Crystal record: GdOAt (P4/nmm)

GdOAt was derived from LaOAt (P4/nmm; itself a constructed crystal) by replacing La by Gd.

How was it computed?
rVV10: plane-wave DFT (our DFT code), gave the structure
HSE06+D3(BJ): hybrid DFT (our DFT code), relaxed for itself
LDA+U: plane-wave DFT (VASP; U = 6 eV on Gd f), relaxed for itself

Computing times, on virtual CPUs of a shared AMD EPYC server
Method | k-points | One run
rVV10 (our DFT code) | 6×6×3 | 56 s on 2 CPUs
LDA+U (VASP) | 6×6×3 | not given
r2SCAN+D3(BJ) (VASP) | 6×6×3 | not given
TASK (VASP) | 6×6×3 | not given
r2SCAN0 (our DFT code) | 4×4×2 | 4 min on 2 CPUs
HSE06+D3(BJ) (our DFT code) | 4×4×2 | 1.9 min on 8 CPUs
HSE06+D3(BJ) (VASP) | 4×4×2 | not given
One run is the wall time to compute the 6-atom cell from scratch, at fixed geometry with those k-points, plus any analysis of its bands, orbitals and charges, which differs between methods. Semilocal runs correct the energies, forces and stresses of HSE06+D3(BJ) (our DFT code) and HSE06+D3(BJ) (VASP) for a coarse k-mesh, and a single run's time leaves them out.

Spin-orbit coupling splits the 6p bands of At by 2 eV or more, so the gaps, masses and densities of states of a method without it are rough. rVV10: Without U the 4f levels lie too near the Fermi level. HSE06+D3(BJ): An open 4f shell can settle in one of several states, which need not be the lowest. LDA+U: An open 4f shell can settle in one of several states. HSE06+D3(BJ) (our DFT code): In tests on layered crystals, this functional made a layer's own lattice about 1% too small, and put the layers about 3% too close. The HSE06+D3(BJ) k-mesh is coarse, which can put its gap about 0.1 eV off. Bulk GdOAt was computed with parallel spins. At its relaxed geometry under rVV10, the lower of two antiparallel starts ends within 15 meV per magnetic atom, so the true order is left open. The geometry comes from the rVV10 functional, which tends to make lattice constants too large, by up to about 3%.

Where are the atoms?
The crystal is tetragonal, P4/nmm (No. 129, origin choice 1), with a = 4.046 Å, c = 9.520 Å. Its sites are O 2a (0, 0, 0); Gd 2c (1/2, 0, 0.117); At 2c (0, 1/2, 0.330).

What does the calculation predict?
Property | rVV10 | HSE06+D3(BJ) | LDA+U
Band gap (eV) | 1.56 | 3.58 | 2.58
Formation energy (eV/atom) | −2.797 | −2.934 | n/a
Spin moment per atom (μB) | 2.33 | 2.33 | 2.33
Volume per atom (Å³) | 25.98 | 24.03 | 24.17

In rVV10 the valence edge is mainly At p; the conduction edge is mainly Gd f. r2SCAN0 typically makes a semiconductor's gap 0.7 eV too wide. The hybrid r2SCAN0 in our DFT code disagrees on the band gap, giving 4.56 eV.

What is known of its stability?
At 0 K, rVV10 finds no imaginary vibration at the zone centre.